Relaxed structures from a DFT study of interstitial H at the As core of the 90° Shockley partial in GaAs (F-43m)

They can include metastable forms and reference structures, such as a clean host or a free molecule. Learned potentials proposed many of the starting structures, and made any amorphous part.

The defect in the dipole's cell (As288Ga288H, net moment 1 μB), relaxed in r2SCAN:
577
Lattice="19.6274 -19.6999 0.0151 21.968 19.6999 -0.0305 0 0 16.0337" pbc="T T T"
As 20.434 -16.828 0.02
Ga 22.721 -15.998 0.016
As 15.679 -13.537 0.02
As 22.619 -13.543 0.009
Ga 17.997 -12.713 0.018
As 10.982 -10.263 0.025
As 17.966 -10.252 0.01
Ga 20.284 -9.436 0.005
As 20.317 -6.976 0.002
Ga 29.463 -6.248 0.007
Ga 8.598 -6.126 0.019
Ga 15.699 -6.143 0
As 29.501 -3.817 -0.008
As 8.508 -3.665 0.021
As 36.201 -3.74 0.032
Ga 3.815 -2.872 0.019
Ga 18.184 -2.868 -0.004
As 18.522 -0.423 -0.006
As 38.179 -0.43 -0.004
Ga 1.121 0.416 0.026
As 35.442 2.817 0.02
As 21.14 2.874 -0.012
Ga 37.747 3.7 0.006
Ga 16.642 3.758 -0.008
As 30.609 6.081 0.02
As 16.71 6.193 -0.002
As 23.584 6.162 -0.01
Ga 32.945 6.943 0.009
Ga 19.004 7.001 -0.009
Ga 25.917 6.969 -0.006
As 19.021 9.447 -0.002
As 25.95 9.432 -0.004
Ga 14.428 10.224 0.016
Ga 21.321 10.269 -0.009
Ga 28.277 10.251 0.008
As 21.281 12.723 -0.007
As 28.25 12.718 -0.004
Ga 16.67 13.515 0.005
Ga 23.584 13.542 -0.01
As 23.478 15.997 -0.015
Ga 18.835 16.815 -0.005
Ga 31.8 -3.1 0.138
As 3.468 -0.418 0.076
Ga 35.828 0.347 0.099
Ga 7.905 0.412 0.067
Ga 30.603 3.585 0.063
As 14.396 12.662 0.053
As 31.754 -0.658 0.267
Ga 13.89 0.622 0.254
Ga 11.633 0.616 1.316
Ga 12.176 -6.059 1.947
As 12.236 -3.574 1.858
Ga 24.311 0.425 1.927
As 10.97 2.936 1.898
Ga 8.705 7.016 1.945
As 16.985 -16.823 2.028
Ga 19.283 -15.989 2.025
As 19.171 -13.535 2.018
As 26.047 -13.504 1.989
Ga 14.473 -12.748 2.026
Ga 21.473 -12.716 2.012
As 14.467 -10.264 2.014
As 21.435 -10.261 2.007
As 28.309 -10.254 1.983
Ga 30.62 -9.496 1.994
Ga 9.819 -9.4 2.031
Ga 16.799 -9.434 2.017
Ga 23.735 -9.435 2.004
As 30.61 -7.072 1.993
As 16.837 -6.965 2.018
As 23.758 -6.984 2
As 9.829 -6.906 2.018
Ga 19.173 -6.153 2.009
Ga 26.062 -6.179 1.992
As 5.028 -3.676 2.031
As 19.298 -3.692 2.012
As 26.151 -3.724 1.987
Ga 21.636 -2.859 1.994
Ga 28.452 -2.926 1.99
Ga 14.675 -2.816 1.978
Ga 35.122 -2.826 2.044
As 28.725 -0.465 1.968
As 34.575 -0.462 2.014
As 21.955 -0.41 1.977
Ga 17.487 0.423 2.02
Ga 39.293 0.419 1.991
As 4.24 2.872 2.005
As 17.714 2.877 1.997
As 24.636 2.87 1.977
Ga 34.195 3.557 2.033
Ga 20.02 3.706 1.994
Ga 27.016 3.659 1.984
Ga 6.492 3.758 1.964
Ga 13.213 3.827 1.968
As 27.092 6.13 1.992
As 34.108 6.064 2.008
As 13.271 6.244 1.996
As 20.127 6.161 1.995
Ga 29.444 6.926 2.03
Ga 15.575 6.997 2.002
Ga 22.438 6.99 1.994
As 15.579 9.431 2.014
As 22.473 9.447 1.997
As 29.466 9.418 2.01
Ga 17.869 10.257 2.001
Ga 24.788 10.269 1.997
As 17.828 12.703 2.003
As 24.762 12.73 1.997
Ga 20.116 13.533 1.998
Ga 27.081 13.561 2.002
As 20.007 15.982 1.992
Ga 22.287 16.814 1.988
As 21.987 19.272 1.991
Ga 32.886 -6.236 2.086
Ga 7.346 -2.803 2.066
As 15.191 -0.401 2.058
Ga 4.649 0.426 2.069
As 31.74 2.745 2.11
As 32.887 -3.802 2.171
As 7.035 -0.347 2.205
Ga 31.049 0.371 2.379
As 11.755 -0.365 3.649
Ga 11.179 -2.76 3.916
Ga 27.607 0.4 3.915
Ga 35.863 0.374 3.866
Ga 9.86 3.809 3.929
As 9.849 6.238 3.941
As 20.441 -16.824 4.029
Ga 22.729 -15.992 4.025
As 15.688 -13.538 4.024
As 22.619 -13.543 4.016
Ga 18.004 -12.714 4.02
Ga 24.908 -12.719 4.007
As 10.982 -10.269 4.03
As 17.972 -10.256 4.016
As 24.865 -10.274 4.004
Ga 27.16 -9.475 3.991
Ga 13.304 -9.394 4.009
Ga 20.289 -9.439 4.011
As 20.322 -6.982 4.008
As 27.156 -7.044 3.995
As 13.321 -6.903 3.986
Ga 29.466 -6.328 3.993
Ga 22.634 -6.154 4.002
Ga 15.677 -6.113 4.02
Ga 8.673 -6.015 4.029
As 29.461 -3.916 3.973
As 22.748 -3.699 3.997
As 36.241 -3.745 4.02
As 15.772 -3.644 4.028
As 8.697 -3.504 4.033
Ga 3.789 -2.883 4.024
Ga 25.063 -2.88 3.988
Ga 18.153 -2.849 4.012
As 3.46 -0.426 4.025
As 25.313 -0.426 3.975
As 38.21 -0.424 3.999
Ga 1.138 0.422 4.01
Ga 14.055 0.411 4.048
Ga 20.854 0.426 4.01
As 28.149 2.819 4.013
As 35.457 2.829 4.022
As 14.288 2.879 3.955
As 21.15 2.876 3.994
As 7.577 2.996 3.991
Ga 16.584 3.696 3.996
Ga 23.486 3.704 3.984
Ga 37.762 3.703 3.997
As 16.682 6.149 4.003
As 23.596 6.166 3.992
Ga 32.946 6.935 4.011
Ga 12.14 7.026 3.998
Ga 18.982 6.973 3.998
Ga 25.929 6.984 3.991
As 19.01 9.424 4
As 12.132 9.451 4.001
As 25.971 9.454 3.996
Ga 14.437 10.222 4.021
Ga 21.31 10.255 4.001
Ga 28.304 10.29 4.005
As 14.418 12.652 4.047
As 21.273 12.709 4.001
As 28.307 12.777 3.999
Ga 16.688 13.513 4.012
Ga 23.574 13.531 3.999
As 23.461 15.986 3.995
Ga 18.867 16.82 4.004
As 18.504 -0.404 4.063
Ga 30.588 3.581 4.102
As 30.603 6.077 4.06
Ga 31.68 -3.042 4.176
Ga 8.064 0.609 4.278
As 31.186 -0.643 4.707
Ga 10.318 0.607 5.341
As 28.874 -0.62 5.734
As 34.859 -0.457 5.927
As 10.945 2.928 5.91
As 16.977 -16.822 6.038
Ga 19.28 -15.991 6.035
As 19.167 -13.536 6.028
As 26.046 -13.501 6.024
Ga 14.512 -12.705 6.024
Ga 21.471 -12.719 6.023
As 21.433 -10.263 6.018
As 28.311 -10.255 5.995
As 14.485 -10.236 6.01
Ga 30.613 -9.473 6.02
Ga 9.818 -9.402 6.031
Ga 16.814 -9.425 6.017
Ga 23.734 -9.44 6.007
As 16.849 -6.964 6.01
As 23.755 -6.99 6.006
As 30.608 -7.046 6.021
As 9.827 -6.909 6.031
Ga 19.181 -6.152 6.01
Ga 26.061 -6.199 6
Ga 12.172 -6.059 6.009
As 26.132 -3.752 5.996
As 5.004 -3.704 6.02
As 19.305 -3.695 6.005
As 12.225 -3.569 6.005
Ga 28.437 -3.021 5.96
Ga 21.64 -2.863 6.002
Ga 35.099 -2.921 6.012
Ga 7.312 -2.825 6.018
As 21.956 -0.415 6.01
Ga 24.271 0.441 5.99
Ga 39.325 0.427 5.988
As 4.236 2.881 6.017
As 17.694 2.87 6.004
As 24.616 2.883 5.997
Ga 13.235 3.725 5.968
Ga 20.013 3.696 5.996
Ga 26.978 3.7 5.984
Ga 34.264 3.68 6.032
Ga 6.5 3.76 6.021
As 34.161 6.146 6.015
As 13.259 6.171 5.986
As 20.122 6.154 6.002
As 27.077 6.16 6.004
Ga 8.71 7.009 5.962
Ga 15.556 6.974 6.007
Ga 22.436 6.979 5.997
Ga 29.427 6.96 6.033
As 15.574 9.415 6.021
As 22.47 9.437 6.003
As 29.459 9.44 6.016
Ga 17.869 10.236 6.006
Ga 24.786 10.255 6.001
As 17.838 12.68 6.004
As 24.754 12.714 6.001
Ga 20.121 13.529 6.008
Ga 27.07 13.54 5.998
As 20.021 15.982 6.007
Ga 22.301 16.821 6.007
As 22.033 19.284 6.005
Ga 32.905 -6.271 6.068
As 32.879 -3.839 6.124
Ga 14.635 -2.786 6.054
As 6.772 -0.409 6.1
Ga 4.484 0.424 6.056
Ga 17.32 0.427 6.064
As 31.929 2.812 6.124
As 14.926 -0.334 6.193
Ga 32.609 0.43 6.392
As 10.194 -0.394 7.656
Ga 27.88 0.417 7.848
Ga 10.821 -2.786 7.917
As 25.484 -0.419 7.916
Ga 35.941 0.378 7.92
Ga 9.873 3.777 7.928
As 20.442 -16.824 8.042
Ga 22.728 -15.991 8.036
As 15.683 -13.532 8.035
As 22.627 -13.536 8.027
Ga 18.002 -12.71 8.033
Ga 24.907 -12.676 8.016
As 10.981 -10.258 8.04
As 17.969 -10.249 8.027
As 24.88 -10.234 8.013
Ga 13.313 -9.42 8.018
Ga 20.287 -9.433 8.021
Ga 27.184 -9.434 7.999
As 20.32 -6.973 8.019
As 27.202 -6.988 8.005
As 13.351 -6.945 7.993
Ga 22.638 -6.151 8.011
Ga 29.508 -6.199 8.018
Ga 8.598 -6.124 8.036
Ga 15.698 -6.142 8.018
As 36.231 -3.785 8.008
As 8.507 -3.664 8.038
As 15.822 -3.684 8.012
As 22.757 -3.691 8.006
As 29.567 -3.744 8.005
Ga 3.82 -2.874 8.041
Ga 18.181 -2.868 8.014
Ga 25.078 -2.862 7.991
As 18.516 -0.421 8.013
As 38.249 -0.435 7.998
Ga 20.836 0.429 7.996
As 35.456 2.82 8.032
As 7.629 2.885 8.003
As 21.137 2.877 8.005
As 28.186 2.855 7.96
As 14.356 3.003 8.005
Ga 23.472 3.711 7.999
Ga 37.765 3.708 8.019
Ga 16.641 3.759 8.007
As 30.605 6.098 8.032
As 9.842 6.209 7.96
As 16.709 6.193 8.011
As 23.581 6.165 8.007
Ga 32.944 6.95 8.016
Ga 12.14 6.986 7.987
Ga 19.004 7 8.008
Ga 25.914 6.975 8.01
As 12.135 9.415 7.993
As 19.022 9.446 8.014
As 25.948 9.436 8.012
Ga 14.432 10.214 8.028
Ga 21.322 10.266 8.01
Ga 28.276 10.254 8.022
As 21.284 12.718 8.013
As 28.249 12.72 8.012
Ga 16.691 13.476 8.006
Ga 23.588 13.539 8.01
As 23.484 15.994 8.01
Ga 18.856 16.8 8.008
As 3.484 -0.419 8.105
Ga 1.145 0.421 8.065
Ga 7.904 0.411 8.085
Ga 30.599 3.61 8.068
As 14.406 12.65 8.062
Ga 31.882 -3.015 8.187
Ga 13.889 0.621 8.271
As 32.447 -0.627 8.686
Ga 11.633 0.615 9.332
As 34.713 -0.609 9.795
As 12.236 -3.572 9.875
As 28.76 -0.475 9.906
Ga 24.316 0.428 9.932
As 10.97 2.935 9.914
As 16.989 -16.818 10.045
Ga 19.291 -15.985 10.044
As 19.172 -13.533 10.035
As 26.046 -13.504 10.006
Ga 14.472 -12.749 10.039
Ga 21.475 -12.713 10.028
As 14.465 -10.264 10.029
As 21.438 -10.258 10.023
As 28.306 -10.257 10
Ga 30.616 -9.507 10.008
Ga 9.819 -9.397 10.047
Ga 16.799 -9.435 10.033
Ga 23.739 -9.432 10.019
As 30.605 -7.083 10.009
As 16.836 -6.966 10.035
As 23.765 -6.98 10.014
As 9.829 -6.904 10.035
Ga 19.172 -6.153 10.024
Ga 26.07 -6.174 10.005
Ga 12.176 -6.058 9.964
As 19.298 -3.691 10.027
As 26.159 -3.717 9.996
Ga 35.109 -3.026 10.027
Ga 21.636 -2.857 10.007
Ga 28.465 -2.934 10
Ga 14.675 -2.815 9.996
As 21.959 -0.408 9.989
Ga 17.484 0.425 10.039
Ga 39.286 0.429 10.017
As 4.242 2.872 10.025
As 17.713 2.879 10.014
As 24.635 2.874 9.99
Ga 34.162 3.563 10.026
Ga 20.019 3.709 10.013
Ga 27.013 3.666 9.995
Ga 6.493 3.758 9.982
Ga 13.213 3.825 9.985
As 27.09 6.136 10.006
As 34.103 6.067 10.015
As 13.271 6.241 10.012
As 20.126 6.163 10.015
Ga 29.44 6.939 10.043
Ga 8.704 7.013 9.961
Ga 15.577 6.99 10.017
Ga 22.437 6.99 10.014
As 15.582 9.423 10.029
As 22.472 9.446 10.017
As 29.464 9.427 10.025
Ga 17.871 10.25 10.021
Ga 24.789 10.268 10.017
As 17.83 12.696 10.025
As 24.763 12.728 10.018
Ga 20.118 13.526 10.018
Ga 27.082 13.56 10.021
As 20.008 15.978 10.015
Ga 22.289 16.814 10.01
As 21.979 19.272 10.018
Ga 32.892 -6.305 10.109
As 5.03 -3.677 10.052
Ga 7.348 -2.804 10.085
As 15.19 -0.4 10.076
Ga 4.655 0.426 10.096
As 31.707 2.766 10.121
As 32.858 -3.879 10.212
As 7.04 -0.348 10.226
Ga 31.011 0.388 10.373
As 11.754 -0.365 11.667
Ga 11.18 -2.76 11.934
Ga 27.634 0.403 11.873
Ga 9.86 3.807 11.945
As 20.441 -16.826 12.048
Ga 22.729 -15.993 12.044
As 15.676 -13.546 12.039
As 22.617 -13.544 12.034
Ga 17.997 -12.721 12.037
Ga 24.907 -12.721 12.024
As 10.982 -10.267 12.045
As 17.969 -10.261 12.032
As 24.862 -10.276 12.021
Ga 27.157 -9.479 12.008
Ga 13.304 -9.393 12.025
Ga 20.286 -9.442 12.027
As 20.321 -6.984 12.022
As 27.152 -7.047 12.01
As 13.322 -6.902 12.002
Ga 29.462 -6.338 12.011
Ga 22.634 -6.155 12.015
Ga 15.678 -6.112 12.037
Ga 8.674 -6.016 12.047
As 29.453 -3.925 11.989
As 22.75 -3.699 12.008
As 15.773 -3.644 12.045
Ga 3.788 -2.884 12.044
Ga 25.066 -2.878 11.997
Ga 18.154 -2.849 12.028
As 3.451 -0.427 12.047
As 25.332 -0.423 11.971
As 38.09 -0.431 11.959
Ga 1.124 0.419 12.037
Ga 20.859 0.426 12.025
Ga 35.707 0.407 11.961
As 28.15 2.825 12.02
As 14.288 2.88 11.973
As 21.151 2.876 12.011
As 35.419 2.853 12.023
As 7.578 2.994 12.008
Ga 16.584 3.696 12.014
Ga 23.488 3.703 12.001
Ga 37.756 3.694 12.009
As 16.681 6.149 12.023
As 9.847 6.234 11.957
As 23.597 6.164 12.01
Ga 32.944 6.938 12.027
Ga 12.139 7.021 12.014
Ga 18.981 6.975 12.019
Ga 25.931 6.981 12.011
As 12.129 9.444 12.016
As 19.007 9.427 12.025
As 25.972 9.452 12.015
Ga 14.44 10.195 12.041
Ga 21.308 10.255 12.021
Ga 28.304 10.289 12.025
As 21.27 12.71 12.024
As 28.309 12.776 12.018
Ga 16.685 13.496 12.038
Ga 23.573 13.531 12.019
As 23.459 15.986 12.017
Ga 18.848 16.816 12.012
As 36.226 -3.755 12.062
As 8.699 -3.506 12.051
As 18.507 -0.404 12.079
Ga 14.054 0.412 12.067
Ga 30.576 3.613 12.116
As 30.597 6.097 12.073
As 14.422 12.619 12.074
Ga 31.667 -3.048 12.2
Ga 8.067 0.608 12.297
As 31.135 -0.641 12.643
Ga 10.321 0.608 13.361
As 28.829 -0.628 13.728
As 10.946 2.929 13.928
Ga 19.268 -16 14.049
As 19.158 -13.543 14.045
As 26.044 -13.505 14.041
Ga 14.511 -12.705 14.045
Ga 21.464 -12.725 14.039
As 21.426 -10.269 14.034
As 28.305 -10.262 14.012
As 14.485 -10.236 14.027
Ga 30.608 -9.483 14.035
Ga 16.814 -9.425 14.034
Ga 23.727 -9.446 14.023
As 30.594 -7.059 14.041
As 16.85 -6.964 14.026
As 23.746 -6.996 14.021
As 9.829 -6.911 14.048
Ga 19.182 -6.152 14.026
Ga 26.05 -6.206 14.015
Ga 12.173 -6.06 14.027
As 26.116 -3.758 14.009
As 5.005 -3.705 14.038
As 19.308 -3.696 14.019
As 12.227 -3.569 14.022
Ga 28.422 -3.04 13.979
Ga 21.644 -2.864 14.016
Ga 7.313 -2.826 14.035
As 34.808 -0.46 14.029
As 21.968 -0.416 14.02
Ga 24.288 0.437 13.996
Ga 39.224 0.415 13.999
As 4.236 2.879 14.034
As 17.695 2.871 14.022
As 24.619 2.88 14.013
Ga 13.236 3.726 13.986
Ga 20.015 3.694 14.013
Ga 26.983 3.688 14.004
Ga 6.5 3.758 14.038
As 13.259 6.172 14.004
As 20.123 6.153 14.02
As 27.081 6.151 14.022
As 34.159 6.152 14.033
Ga 8.707 7.003 13.977
Ga 15.557 6.972 14.028
Ga 22.437 6.977 14.015
As 15.573 9.412 14.048
As 22.47 9.435 14.021
As 29.46 9.438 14.037
Ga 17.864 10.245 14.03
Ga 24.787 10.253 14.02
As 17.826 12.693 14.041
As 24.754 12.713 14.019
Ga 20.111 13.538 14.025
Ga 27.07 13.538 14.016
As 20.002 15.993 14.024
Ga 22.285 16.826 14.019
As 21.966 19.284 14.005
As 16.958 -16.826 14.052
Ga 9.82 -9.405 14.05
Ga 32.894 -6.295 14.081
As 32.859 -3.87 14.133
Ga 35.066 -2.925 14.056
Ga 14.637 -2.786 14.072
As 6.772 -0.41 14.117
Ga 4.484 0.422 14.071
Ga 17.323 0.427 14.08
As 31.914 2.831 14.116
Ga 34.245 3.688 14.066
Ga 29.428 6.958 14.059
As 14.928 -0.334 14.21
Ga 32.556 0.445 14.281
H 30.349 -0.61 15.712
As 10.195 -0.394 15.675
Ga 10.821 -2.787 15.934
As 25.469 -0.427 15.943
Ga 27.856 0.401 15.903
Ga 9.874 3.779 15.946
Ga 24.899 -12.687 16.033
As 24.865 -10.249 16.03
Ga 27.166 -9.458 16.016
Ga 13.313 -9.422 16.036
As 27.167 -7.021 16.023
As 13.352 -6.946 16.01
Ga 22.634 -6.155 16.029
As 15.825 -3.685 16.028
As 22.752 -3.695 16.024
Ga 25.072 -2.871 16.013
Ga 20.845 0.426 16.009
As 28.187 2.84 15.984
As 7.63 2.885 16.019
As 14.356 3.004 16.023
Ga 23.475 3.706 16.017
As 9.842 6.21 15.977
Ga 12.14 6.989 16.005
As 12.133 9.418 16.012
